Relaxed structures from a DFT study of an adlayer of dmap on Ni/Si-terminated NiSi(111)

They can include metastable forms and reference structures, such as a clean host or a free molecule. Learned potentials proposed many of the starting structures, and made any amorphous part.

A slab (C10H24N2Ni42O2Si48), relaxed in rev-vdW-DF2 with the first 51 atoms held:
128
Lattice="12.2077 0 0 -3.6401 9.4845 0 0 0 30" pbc="T T F"
Si 10.925 0.632 6
Si 5.643 3.794 6
Si 0.36 6.955 6
Ni 10.224 2.833 6.214
Ni 4.942 5.995 6.214
Ni -0.341 9.156 6.214
Si 5.426 0.475 6.349
Si 0.144 3.637 6.349
Si 7.069 6.798 6.349
Si 1.746 1.488 6.425
Si 8.671 4.65 6.425
Si 3.389 7.811 6.425
Ni 3.874 2.291 6.56
Ni -1.409 5.453 6.56
Ni 5.516 8.614 6.56
Si 8.455 1.331 6.774
Si 3.172 4.492 6.774
Si -2.11 7.654 6.774
Ni 6.365 2.25 7.511
Ni 1.083 5.412 7.511
Ni 8.008 8.573 7.511
Ni -0.119 1.743 7.78
Ni 6.806 4.905 7.78
Ni 1.523 8.066 7.78
Si 9.998 2.662 8.517
Si 4.716 5.824 8.517
Si -0.567 8.985 8.517
Ni 2.372 1.702 8.731
Ni 9.297 4.863 8.731
Ni 4.015 8.025 8.731
Si 6.102 0.357 8.942
Si 4.499 2.505 8.866
Si 0.82 3.518 8.942
Si -0.783 5.667 8.866
Si 7.745 6.68 8.942
Si 6.142 8.828 8.866
Ni 8.229 1.16 9.077
Ni 2.947 4.321 9.077
Ni -2.336 7.483 9.077
Si 0.603 0.2 9.291
Si 7.528 3.361 9.291
Si 2.246 6.522 9.291
Ni 10.721 1.119 10.028
Ni 5.438 4.28 10.028
Ni 0.156 7.441 10.028
Ni 4.236 0.612 10.296
Ni -1.046 3.773 10.296
Ni 5.879 6.934 10.296
Si 2.147 1.531 11.033
Si 9.072 4.692 11.033
Si 3.789 7.854 11.033
Ni 6.727 0.563 11.221
Ni 1.417 3.725 11.279
Ni 8.332 6.879 11.271
Si 8.868 1.389 11.397
Si 3.58 4.532 11.428
Si -0.121 5.549 11.45
Si -1.709 7.676 11.401
Si 6.801 8.712 11.411
Si 5.163 2.37 11.481
Ni 7.304 3.156 11.539
Ni -3.259 9.473 11.529
Ni 2.026 6.335 11.573
Si 1.329 8.554 11.8
Si -0.335 2.206 11.865
Si 6.567 5.359 11.889
Ni -0.778 9.474 12.527
Ni 9.76 3.167 12.636
Ni 4.475 6.331 12.666
Ni 3.271 2.606 12.848
Ni -2.021 5.812 12.812
Ni 4.919 8.971 12.783
Si 6.553 0.321 13.621
Si 8.165 6.637 13.631
Ni 7.399 8.87 13.601
Ni 5.722 2.544 13.697
Si 1.244 3.492 13.651
Ni 0.429 5.719 13.667
Si 0.945 0.108 13.815
Si 7.81 3.357 13.837
Si 9.511 1.211 13.929
Si 2.531 6.446 13.911
Si 4.188 4.374 13.986
Si -1.08 7.582 14.006
Ni 1.116 8.237 14.002
Ni -0.499 1.937 14.143
Ni 6.367 5.153 14.198
Si 4.181 0.945 14.286
Si -1.177 4.225 14.265
Si 5.782 7.443 14.276
O 10.464 4.329 15.839
O 5.443 7.724 15.901
H 3.812 6.464 15.971
H 8.584 5.607 16.371
H 1.64 1.213 16.464
N -0.374 1.872 16.543
H 0.923 3.515 16.506
N 6.516 5.187 16.531
H -3.225 9.396 16.5
H 5.964 3.14 16.645
H 7.716 3.447 16.55
H 7.54 7.047 16.631
H 0.338 5.911 16.696
C 4.582 6.875 16.655
H 10.34 0.404 16.774
H 9.744 2.079 16.829
C 0.676 0.902 16.896
C 7.703 5.997 16.899
C 6.771 3.803 16.984
C 10.564 1.417 17.136
C 0.041 3.183 17.084
C -1.034 4.268 17.073
H 3.263 8.481 17.227
H 4.609 4.848 17.344
C 5.329 5.68 17.273
C -0.427 5.62 17.433
H -1.205 6.397 17.435
C 3.876 7.706 17.711
H 10.408 4.013 17.83
H 0.784 0.834 17.998
H 7.875 5.93 17.993
H 0.363 3.062 18.141
H 6.849 3.771 18.09
H 10.63 1.4 18.244
H 5.65 5.926 18.308
H 3.216 7.075 18.326
H 0.033 5.583 18.433
H 4.614 8.191 18.371

A slab (C15H36N3Ni42O3Si48), relaxed in rev-vdW-DF2 with the first 51 atoms held:
147
Lattice="12.2077 0 0 -3.6401 9.4845 0 0 0 30" pbc="T T F"
Si 10.925 0.632 6
Si 5.643 3.794 6
Si 0.36 6.955 6
Ni 10.224 2.833 6.214
Ni 4.942 5.995 6.214
Ni -0.341 9.156 6.214
Si 5.426 0.475 6.349
Si 0.144 3.637 6.349
Si 7.069 6.798 6.349
Si 1.746 1.488 6.425
Si 8.671 4.65 6.425
Si 3.389 7.811 6.425
Ni 3.874 2.291 6.56
Ni -1.409 5.453 6.56
Ni 5.516 8.614 6.56
Si 8.455 1.331 6.774
Si 3.172 4.492 6.774
Si -2.11 7.654 6.774
Ni 6.365 2.25 7.511
Ni 1.083 5.412 7.511
Ni 8.008 8.573 7.511
Ni -0.119 1.743 7.78
Ni 6.806 4.905 7.78
Ni 1.523 8.066 7.78
Si 9.998 2.662 8.517
Si 4.716 5.824 8.517
Si -0.567 8.985 8.517
Ni 2.372 1.702 8.731
Ni 9.297 4.863 8.731
Ni 4.015 8.025 8.731
Si 6.102 0.357 8.942
Si 4.499 2.505 8.866
Si 0.82 3.518 8.942
Si -0.783 5.667 8.866
Si 7.745 6.68 8.942
Si 6.142 8.828 8.866
Ni 8.229 1.16 9.077
Ni 2.947 4.321 9.077
Ni -2.336 7.483 9.077
Si 0.603 0.2 9.291
Si 7.528 3.361 9.291
Si 2.246 6.522 9.291
Ni 10.721 1.119 10.028
Ni 5.438 4.28 10.028
Ni 0.156 7.441 10.028
Ni 4.236 0.612 10.296
Ni -1.046 3.773 10.296
Ni 5.879 6.934 10.296
Si 2.147 1.531 11.033
Si 9.072 4.692 11.033
Si 3.789 7.854 11.033
Ni 1.434 3.742 11.246
Ni 6.705 0.563 11.26
Ni 8.341 6.887 11.27
Si 8.856 1.344 11.434
Si 3.593 4.542 11.416
Si -1.712 7.673 11.417
Si 6.795 8.711 11.44
Si 5.17 2.383 11.461
Ni 7.313 3.144 11.539
Si -0.122 5.551 11.466
Ni 0.389 0.016 11.578
Ni 2.025 6.322 11.572
Si -0.301 2.226 11.739
Si 6.588 5.368 11.78
Si 1.33 8.536 11.808
Ni 4.471 6.335 12.637
Ni -0.771 9.474 12.582
Ni 9.714 3.082 12.714
Ni 3.285 2.628 12.806
Ni -2.009 5.753 12.859
Ni 4.934 8.966 12.868
Si 1.263 3.4 13.628
Si 8.153 6.558 13.634
Ni 7.436 8.816 13.617
Si 6.534 0.28 13.653
Ni 5.731 2.525 13.697
Ni 0.443 5.641 13.696
Si 7.778 3.472 13.805
Si 0.968 0.031 13.942
Ni -0.46 1.808 13.898
Si 2.54 6.42 13.922
Si -1.055 7.551 13.942
Si 4.171 4.387 13.981
Ni 6.313 5.117 13.976
Ni 1.13 8.228 14.018
Si 9.6 1.08 14.136
Si -1.084 4.036 14.23
Si 4.1 1.015 14.269
Si 5.826 7.376 14.322
O 8.909 1.309 15.663
O 3.378 1.033 15.78
O 5.542 7.604 15.95
H 9.581 5.858 16.146
H -0.869 6.154 16.207
H 8.7 3.73 16.301
N -1.431 4.12 16.266
H 8.021 7.641 16.391
H 0.082 2.669 16.644
H 0.638 4.362 16.616
H 6.479 5.059 16.571
C -1.684 5.543 16.609
H 3.591 8.559 16.552
H 5.99 0.995 16.669
H 4.812 3.155 16.717
H 10.615 1.414 16.835
C 9.592 1.83 16.799
C 9.6 3.362 16.823
H 2.849 6.962 16.771
C -0.173 3.694 16.941
H -2.907 9.434 16.895
N 1.534 8.587 16.961
C 3.891 1.242 17.089
H 4.818 5.367 17.13
C 2.849 8.001 17.136
H 3.097 3.253 17.183
C 6.084 7.112 17.175
C 5.216 0.518 17.297
C 5.873 5.613 17.311
C 4.044 2.726 17.377
C 7.554 7.518 17.382
H -0.473 8.14 17.415
H 0.679 6.787 17.555
H -1.742 5.653 17.706
C 0.541 7.862 17.73
H 3.133 0.82 17.774
H 9.532 3.689 17.876
H 8.091 6.689 17.906
H 8.695 0.272 17.985
C 8.825 1.357 18.031
H -0.308 3.762 18.035
H 5.483 7.609 17.957
C -3.14 9.293 17.963
H 7.832 1.834 18.068
N 7.722 8.767 18.123
H 3.155 8.001 18.21
H 6.151 5.273 18.323
H 5.518 0.659 18.364
H 4.337 2.896 18.425
H -2.37 8.617 18.407
H 0.584 0.782 18.474
H 0.643 8.047 18.826
H 9.373 1.61 18.952
C 7.423 8.592 19.536
H 6.396 8.23 19.68
H 8.117 7.862 20.02
H 11.16 0.07 20.06

A slab (C15H36N3Ni42O3Si48), relaxed in rev-vdW-DF2 with the first 51 atoms held:
147
Lattice="12.2077 0 0 -3.6401 9.4845 0 0 0 30" pbc="T T F"
Si 10.925 0.632 6
Si 5.643 3.794 6
Si 0.36 6.955 6
Ni 10.224 2.833 6.214
Ni 4.942 5.995 6.214
Ni -0.341 9.156 6.214
Si 5.426 0.475 6.349
Si 0.144 3.637 6.349
Si 7.069 6.798 6.349
Si 1.746 1.488 6.425
Si 8.671 4.65 6.425
Si 3.389 7.811 6.425
Ni 3.874 2.291 6.56
Ni -1.409 5.453 6.56
Ni 5.516 8.614 6.56
Si 8.455 1.331 6.774
Si 3.172 4.492 6.774
Si -2.11 7.654 6.774
Ni 6.365 2.25 7.511
Ni 1.083 5.412 7.511
Ni 8.008 8.573 7.511
Ni -0.119 1.743 7.78
Ni 6.806 4.905 7.78
Ni 1.523 8.066 7.78
Si 9.998 2.662 8.517
Si 4.716 5.824 8.517
Si -0.567 8.985 8.517
Ni 2.372 1.702 8.731
Ni 9.297 4.863 8.731
Ni 4.015 8.025 8.731
Si 6.102 0.357 8.942
Si 4.499 2.505 8.866
Si 0.82 3.518 8.942
Si -0.783 5.667 8.866
Si 7.745 6.68 8.942
Si 6.142 8.828 8.866
Ni 8.229 1.16 9.077
Ni 2.947 4.321 9.077
Ni -2.336 7.483 9.077
Si 0.603 0.2 9.291
Si 7.528 3.361 9.291
Si 2.246 6.522 9.291
Ni 10.721 1.119 10.028
Ni 5.438 4.28 10.028
Ni 0.156 7.441 10.028
Ni 4.236 0.612 10.296
Ni -1.046 3.773 10.296
Ni 5.879 6.934 10.296
Si 2.147 1.531 11.033
Si 9.072 4.692 11.033
Si 3.789 7.854 11.033
Ni 6.703 0.575 11.258
Ni 1.409 3.707 11.308
Ni 8.359 6.907 11.255
Si 8.85 1.383 11.395
Si 3.567 4.504 11.432
Si -0.122 5.548 11.431
Si -1.692 7.689 11.418
Si 6.814 8.716 11.416
Si 5.137 2.389 11.488
Ni -3.241 9.482 11.545
Ni 7.294 3.175 11.578
Ni 2.03 6.328 11.573
Si 6.628 5.389 11.748
Si 1.328 8.546 11.743
Si -0.359 2.191 11.884
Ni 4.485 6.288 12.607
Ni -0.798 9.478 12.613
Ni 9.754 3.152 12.657
Ni -2.008 5.79 12.805
Ni 4.922 8.909 12.792
Ni 3.277 2.66 12.949
Si 6.541 0.256 13.643
Ni 0.448 5.661 13.629
Si 8.177 6.58 13.642
Ni 7.41 8.826 13.593
Ni 5.733 2.507 13.695
Si 1.208 3.424 13.67
Si 0.921 0.172 13.874
Si 9.477 1.161 13.88
Si 7.825 3.266 13.916
Ni 6.416 5.037 13.911
Si 2.561 6.352 13.893
Ni 1.142 8.148 13.896
Si -1.061 7.52 13.978
Ni -0.591 1.935 14.191
Si 4.25 4.395 14.179
Si 5.818 7.304 14.226
Si 4.177 0.928 14.282
Si -1.177 4.229 14.308
O 5.418 7.549 15.847
O 3.829 0.888 15.939
O -1.471 4.588 15.91
H 0.879 8.43 16.16
H 9.207 2.193 16.343
H 2.647 2.947 16.309
H 1.973 4.613 16.31
N 4.07 4.477 16.417
H 6.258 5.766 16.441
H 6.506 9.444 16.444
N 11.253 1.768 16.52
H 8.148 4.465 16.544
H 3.399 6.469 16.527
H 8.274 9.243 16.458
H 4.892 2.568 16.659
C 2.738 3.949 16.739
H 6.091 3.874 16.702
C 5.531 6.51 16.819
C 0.647 9.308 16.802
C 11.081 0.35 16.864
H 6.338 0.518 16.851
H 1.102 1.646 16.86
C 10.05 2.481 16.998
H 0.419 3.297 16.954
C 5.083 3.583 17.013
C 4.17 5.837 17
C 10.183 3.996 17.073
H -1.379 8.643 17.051
C 0.25 2.246 17.203
H -0.526 6.318 17.33
C 8.841 4.644 17.381
H 8.968 5.73 17.491
C 5.55 0.211 17.557
H 1.167 6.815 17.572
C -0.529 8.959 17.707
H 2.609 3.893 17.838
H -1.326 4.239 17.897
H 11.054 0.243 17.968
H 9.806 2.133 18.025
H 7.063 7.493 17.997
H 5 3.615 18.116
H 3.919 5.744 18.076
C 0.201 6.689 18.084
C 6.055 7.08 18.129
H 2.274 8.835 18.137
H 2.798 0.394 18.235
H 5.357 1.03 18.266
H 0.153 2.138 18.305
H 8.407 4.24 18.31
H 5.391 7.878 18.498
N -0.219 7.942 18.706
H 0.332 5.924 18.866
H 6.107 6.287 18.891
H -2.264 7.37 19.021
C -1.366 7.733 19.575
H -1.634 8.677 20.071
H -1.119 6.991 20.349

A slab (C15H36N3Ni42O3Si48), relaxed in rev-vdW-DF2 with the first 51 atoms held:
147
Lattice="12.2077 0 0 -3.6401 9.4845 0 0 0 30" pbc="T T F"
Si 10.925 0.632 6
Si 5.643 3.794 6
Si 0.36 6.955 6
Ni 10.224 2.833 6.214
Ni 4.942 5.995 6.214
Ni -0.341 9.156 6.214
Si 5.426 0.475 6.349
Si 0.144 3.637 6.349
Si 7.069 6.798 6.349
Si 1.746 1.488 6.425
Si 8.671 4.65 6.425
Si 3.389 7.811 6.425
Ni 3.874 2.291 6.56
Ni -1.409 5.453 6.56
Ni 5.516 8.614 6.56
Si 8.455 1.331 6.774
Si 3.172 4.492 6.774
Si -2.11 7.654 6.774
Ni 6.365 2.25 7.511
Ni 1.083 5.412 7.511
Ni 8.008 8.573 7.511
Ni -0.119 1.743 7.78
Ni 6.806 4.905 7.78
Ni 1.523 8.066 7.78
Si 9.998 2.662 8.517
Si 4.716 5.824 8.517
Si -0.567 8.985 8.517
Ni 2.372 1.702 8.731
Ni 9.297 4.863 8.731
Ni 4.015 8.025 8.731
Si 6.102 0.357 8.942
Si 4.499 2.505 8.866
Si 0.82 3.518 8.942
Si -0.783 5.667 8.866
Si 7.745 6.68 8.942
Si 6.142 8.828 8.866
Ni 8.229 1.16 9.077
Ni 2.947 4.321 9.077
Ni -2.336 7.483 9.077
Si 0.603 0.2 9.291
Si 7.528 3.361 9.291
Si 2.246 6.522 9.291
Ni 10.721 1.119 10.028
Ni 5.438 4.28 10.028
Ni 0.156 7.441 10.028
Ni 4.236 0.612 10.296
Ni -1.046 3.773 10.296
Ni 5.879 6.934 10.296
Si 2.147 1.531 11.033
Si 9.072 4.692 11.033
Si 3.789 7.854 11.033
Ni 1.44 3.743 11.236
Ni 6.7 0.558 11.263
Ni 8.341 6.888 11.275
Si 8.853 1.347 11.427
Si 5.178 2.385 11.448
Si 3.599 4.548 11.41
Si -1.71 7.671 11.432
Si 6.795 8.711 11.442
Ni 7.32 3.147 11.543
Si -0.127 5.552 11.459
Ni 0.391 0.014 11.586
Ni 2.022 6.315 11.552
Si -0.292 2.225 11.717
Si 6.588 5.371 11.789
Si 1.319 8.529 11.852
Ni 4.474 6.343 12.629
Ni -0.773 9.469 12.606
Ni 9.721 3.089 12.704
Ni 3.293 2.637 12.787
Ni -2.01 5.747 12.872
Ni 4.93 8.974 12.861
Si 6.533 0.298 13.647
Si 1.283 3.393 13.606
Si 8.146 6.578 13.65
Ni 7.417 8.818 13.632
Ni 5.752 2.556 13.674
Ni 0.445 5.647 13.682
Si 7.796 3.533 13.809
Ni -0.437 1.779 13.862
Si 2.536 6.463 13.864
Si 4.167 4.399 13.982
Ni 6.303 5.148 13.999
Si -1.054 7.526 13.977
Si -2.68 9.47 13.96
Si 9.596 1.109 14.098
Ni 1.122 8.269 14.11
Si -1.036 4.003 14.199
Si 4.105 1.069 14.256
Si 5.79 7.402 14.342
O 8.854 1.535 15.567
O 3.443 1.191 15.795
O 5.443 7.727 15.956
H -0.688 1.882 16.293
N -1.224 3.896 16.271
H 8.985 4.606 16.258
H 0.423 5.233 16.266
H -1.974 5.868 16.337
H 6.105 0.635 16.524
H 7.913 7.485 16.508
H 0.846 3.535 16.562
H 6.255 5.134 16.601
H 3.332 7.89 16.586
H 5.294 2.994 16.663
C 9.951 4.871 16.705
H 2.225 6.502 16.672
N 1.294 8.395 16.702
C 9.446 1.767 16.837
C 10.786 2.509 16.833
C 0.109 4.32 16.787
H -0.793 8.494 16.94
H -2.922 9.237 16.931
H 4.571 5.487 17.035
C 5.263 0.271 17.14
C 4.092 1.243 17.059
H -0.091 6.878 17.091
C 2.409 7.518 17.051
H 9.77 0.789 17.247
C 5.897 7.187 17.2
H 7.838 3.178 17.321
H 3.675 3.34 17.319
C 5.615 5.699 17.303
C 0.061 7.932 17.332
C 4.535 2.658 17.385
C 7.378 7.494 17.473
H 3.325 0.94 17.797
C 8.369 2.326 17.766
H 9.876 4.883 17.805
H 11.101 2.558 17.892
H 0.044 4.479 17.877
H 7.626 1.542 17.963
H 5.287 7.709 17.96
C -3.204 9.18 17.995
H 7.811 6.674 18.099
N 7.61 8.786 18.114
H 5.603 0.251 18.202
H 2.545 7.471 18.156
H 5.806 5.339 18.327
H 4.954 2.715 18.403
H 0.104 8.038 18.44
H 0.59 0.687 18.451
H -2.523 8.462 18.509
H 8.801 2.635 18.731
C 7.204 8.784 19.511
H 6.141 8.524 19.612
H 10.99 0.302 19.941
H 7.796 8.057 20.117

A slab (C15H36N3Ni42O3Si48), relaxed in rev-vdW-DF2 with the first 51 atoms held:
147
Lattice="12.2077 0 0 -3.6401 9.4845 0 0 0 30" pbc="T T F"
Si 10.925 0.632 6
Si 5.643 3.794 6
Si 0.36 6.955 6
Ni 10.224 2.833 6.214
Ni 4.942 5.995 6.214
Ni -0.341 9.156 6.214
Si 5.426 0.475 6.349
Si 0.144 3.637 6.349
Si 7.069 6.798 6.349
Si 1.746 1.488 6.425
Si 8.671 4.65 6.425
Si 3.389 7.811 6.425
Ni 3.874 2.291 6.56
Ni -1.409 5.453 6.56
Ni 5.516 8.614 6.56
Si 8.455 1.331 6.774
Si 3.172 4.492 6.774
Si -2.11 7.654 6.774
Ni 6.365 2.25 7.511
Ni 1.083 5.412 7.511
Ni 8.008 8.573 7.511
Ni -0.119 1.743 7.78
Ni 6.806 4.905 7.78
Ni 1.523 8.066 7.78
Si 9.998 2.662 8.517
Si 4.716 5.824 8.517
Si -0.567 8.985 8.517
Ni 2.372 1.702 8.731
Ni 9.297 4.863 8.731
Ni 4.015 8.025 8.731
Si 6.102 0.357 8.942
Si 4.499 2.505 8.866
Si 0.82 3.518 8.942
Si -0.783 5.667 8.866
Si 7.745 6.68 8.942
Si 6.142 8.828 8.866
Ni 8.229 1.16 9.077
Ni 2.947 4.321 9.077
Ni -2.336 7.483 9.077
Si 0.603 0.2 9.291
Si 7.528 3.361 9.291
Si 2.246 6.522 9.291
Ni 10.721 1.119 10.028
Ni 5.438 4.28 10.028
Ni 0.156 7.441 10.028
Ni 4.236 0.612 10.296
Ni -1.046 3.773 10.296
Ni 5.879 6.934 10.296
Si 2.147 1.531 11.033
Si 9.072 4.692 11.033
Si 3.789 7.854 11.033
Ni 6.702 0.574 11.258
Ni 1.409 3.707 11.308
Ni 8.359 6.907 11.255
Si 8.85 1.383 11.394
Si 3.567 4.504 11.432
Si -0.122 5.548 11.431
Si -1.692 7.69 11.418
Si 6.814 8.716 11.416
Si 5.137 2.389 11.489
Ni -3.241 9.482 11.545
Ni 7.293 3.175 11.578
Ni 2.03 6.328 11.573
Si 6.628 5.389 11.748
Si 1.327 8.547 11.743
Si -0.359 2.191 11.885
Ni 4.485 6.288 12.607
Ni -0.798 9.478 12.614
Ni 9.754 3.153 12.658
Ni -2.008 5.791 12.805
Ni 4.921 8.909 12.792
Ni 3.277 2.66 12.95
Si 6.541 0.257 13.643
Ni 0.448 5.662 13.629
Si 8.177 6.58 13.641
Ni 7.41 8.827 13.594
Ni 5.731 2.508 13.696
Si 1.207 3.424 13.67
Si 0.92 0.173 13.875
Si 9.475 1.162 13.88
Si 7.825 3.266 13.916
Ni 6.415 5.037 13.911
Si 2.561 6.354 13.892
Ni 1.142 8.149 13.896
Si -1.061 7.52 13.978
Ni -0.593 1.936 14.192
Si 4.249 4.395 14.178
Si 5.818 7.304 14.226
Si 4.177 0.929 14.283
Si -1.177 4.23 14.309
O 5.418 7.549 15.847
O 3.83 0.888 15.941
O -1.472 4.589 15.91
H 0.879 8.428 16.16
H 9.202 2.194 16.342
H 2.642 2.95 16.308
H 1.97 4.616 16.308
N 4.066 4.479 16.419
H 6.255 5.763 16.437
H 6.502 9.444 16.439
N 11.249 1.769 16.519
H 8.146 4.471 16.54
H 3.398 6.472 16.528
H 8.27 9.244 16.458
H 4.886 2.568 16.659
H 6.087 3.873 16.708
C 2.733 3.952 16.739
H 6.342 0.514 16.844
C 5.531 6.509 16.818
C 0.649 9.307 16.802
C 11.075 0.35 16.862
H 1.098 1.645 16.862
C 10.045 2.482 16.997
H 0.415 3.297 16.957
C 5.078 3.583 17.015
C 4.168 5.839 17.001
C 10.181 3.997 17.072
H -1.376 8.644 17.059
C 0.246 2.246 17.204
H -0.528 6.317 17.346
C 8.838 4.647 17.378
H 8.968 5.733 17.491
C 5.555 0.209 17.552
H 1.166 6.815 17.573
C -0.524 8.96 17.712
H 2.602 3.897 17.837
H -1.33 4.239 17.897
H 11.046 0.243 17.966
H 9.8 2.135 18.025
H 7.067 7.488 17.991
H 4.992 3.614 18.119
H 3.919 5.746 18.077
C 0.204 6.691 18.093
C 6.06 7.076 18.127
H 2.281 8.833 18.132
H 2.805 0.397 18.238
H 5.366 1.029 18.262
H 0.148 2.136 18.306
H 8.402 4.243 18.306
H 5.398 7.873 18.501
N -0.211 7.946 18.712
H 0.341 5.929 18.876
H 6.115 6.281 18.886
H -2.255 7.376 19.042
C -1.353 7.741 19.589
H -1.617 8.688 20.083
H -1.102 7.003 20.365

A slab (C20H48N4Ni42O4Si48), relaxed in rev-vdW-DF2 with the first 51 atoms held:
166
Lattice="12.2077 0 0 -3.6401 9.4845 0 0 0 30" pbc="T T F"
Si 10.925 0.632 6
Si 5.643 3.794 6
Si 0.36 6.955 6
Ni 10.224 2.833 6.214
Ni 4.942 5.995 6.214
Ni -0.341 9.156 6.214
Si 5.426 0.475 6.349
Si 0.144 3.637 6.349
Si 7.069 6.798 6.349
Si 1.746 1.488 6.425
Si 8.671 4.65 6.425
Si 3.389 7.811 6.425
Ni 3.874 2.291 6.56
Ni -1.409 5.453 6.56
Ni 5.516 8.614 6.56
Si 8.455 1.331 6.774
Si 3.172 4.492 6.774
Si -2.11 7.654 6.774
Ni 6.365 2.25 7.511
Ni 1.083 5.412 7.511
Ni 8.008 8.573 7.511
Ni -0.119 1.743 7.78
Ni 6.806 4.905 7.78
Ni 1.523 8.066 7.78
Si 9.998 2.662 8.517
Si 4.716 5.824 8.517
Si -0.567 8.985 8.517
Ni 2.372 1.702 8.731
Ni 9.297 4.863 8.731
Ni 4.015 8.025 8.731
Si 6.102 0.357 8.942
Si 4.499 2.505 8.866
Si 0.82 3.518 8.942
Si -0.783 5.667 8.866
Si 7.745 6.68 8.942
Si 6.142 8.828 8.866
Ni 8.229 1.16 9.077
Ni 2.947 4.321 9.077
Ni -2.336 7.483 9.077
Si 0.603 0.2 9.291
Si 7.528 3.361 9.291
Si 2.246 6.522 9.291
Ni 10.721 1.119 10.028
Ni 5.438 4.28 10.028
Ni 0.156 7.441 10.028
Ni 4.236 0.612 10.296
Ni -1.046 3.773 10.296
Ni 5.879 6.934 10.296
Si 2.147 1.531 11.033
Si 9.072 4.692 11.033
Si 3.789 7.854 11.033
Ni 6.707 0.573 11.241
Ni 1.445 3.724 11.193
Ni 8.349 6.905 11.236
Si 8.859 1.363 11.421
Si 5.166 2.393 11.44
Si 3.585 4.535 11.422
Si -1.699 7.687 11.434
Ni 0.399 -0.001 11.546
Ni 7.315 3.161 11.54
Si -0.112 5.541 11.473
Ni 2.047 6.32 11.547
Si 6.798 8.719 11.454
Si -0.325 2.225 11.777
Si 6.619 5.387 11.77
Si 1.323 8.536 11.765
Ni 9.71 3.126 12.672
Ni 3.298 2.616 12.832
Ni -1.997 5.795 12.849
Ni 4.438 6.311 12.754
Ni -0.873 9.435 12.771
Ni 4.929 8.993 12.866
Si 1.249 3.443 13.549
Si 6.533 0.282 13.612
Ni 5.799 2.557 13.643
Si 8.163 6.636 13.611
Ni 7.416 8.883 13.642
Ni 0.528 5.718 13.669
Si 0.862 0.36 13.849
Si 7.828 3.542 13.833
Si 2.542 6.747 13.851
Ni -0.593 1.995 13.968
Si 4.267 4.304 14.009
Ni 6.361 5.173 13.958
Ni 1.035 8.309 13.955
Si 9.521 1.121 14.195
Si -1.058 4.186 14.237
Si -1.041 7.388 14.162
Si 4.231 1.045 14.286
Si 5.803 7.436 14.362
O 3.564 4.532 15.536
H 2.432 2.83 15.702
O 8.93 1.308 15.766
O -1.512 7.524 15.757
O 5.541 7.715 15.994
H 9.365 5.956 16.068
C 3.091 3.464 16.336
H 5.961 5.055 16.318
N 4.156 1.193 16.37
H 5.213 3.001 16.388
H 9.873 3.06 16.397
H 3.999 6.405 16.384
H 6.26 0.894 16.483
H 2.033 1.052 16.549
H 11.515 1.18 16.477
H 8.186 8.098 16.513
C -2.324 6.752 16.647
H 1.625 8.888 16.562
C 9.577 2.069 16.805
C 4.275 2.608 16.808
H -0.723 9.011 16.785
C 5.336 0.452 16.884
C 4.88 6.821 16.902
C 2.937 0.6 16.98
H 1.44 4.641 17.035
H -0.604 5.573 17.106
C 5.808 5.665 17.228
C 10.815 1.348 17.311
C 8.869 7.696 17.273
H 7.688 2.86 17.423
C 2.246 4.029 17.463
H 6.793 6.039 17.52
H 10.537 0.372 17.739
C -1.409 6.069 17.673
H 3.624 8.35 17.652
H 1.079 6.954 17.763
H -2.819 8.529 17.768
C 8.522 2.311 17.892
H 4.358 2.605 17.912
H 5.335 0.509 17.986
H 5.407 5.018 18.023
H 8.272 7.179 18.036
H 2.962 0.779 18.069
H 11.33 1.962 18.067
H 1.792 3.218 18.054
H 2.849 4.658 18.137
C 4.237 7.546 18.087
H 8.13 1.329 18.223
H -1.967 5.261 18.187
H 3.525 6.799 18.522
N -0.829 7.017 18.634
H 7.833 4.774 18.659
C 0.612 6.915 18.758
N 9.04 3.101 19.017
N 5.007 8.154 19.179
H 0.943 5.974 19.259
H 6.66 6.84 19.323
H 0.995 7.759 19.355
C 8.095 4.098 19.481
H 7.083 0.029 19.595
H 10.089 1.442 19.803
H -2.549 7.11 19.848
H 7.151 3.652 19.881
C -1.464 6.97 19.94
C 5.83 7.213 19.929
C 9.513 2.309 20.145
C 4.047 8.749 20.105
H 8.55 4.693 20.289
H 5.245 6.338 20.302
H -1.282 6.004 20.468
H 3.351 7.985 20.526
H -1.069 7.78 20.574
H 8.673 1.937 20.772
H 10.159 2.93 20.787
H 6.256 7.73 20.802
H 4.576 9.227 20.939
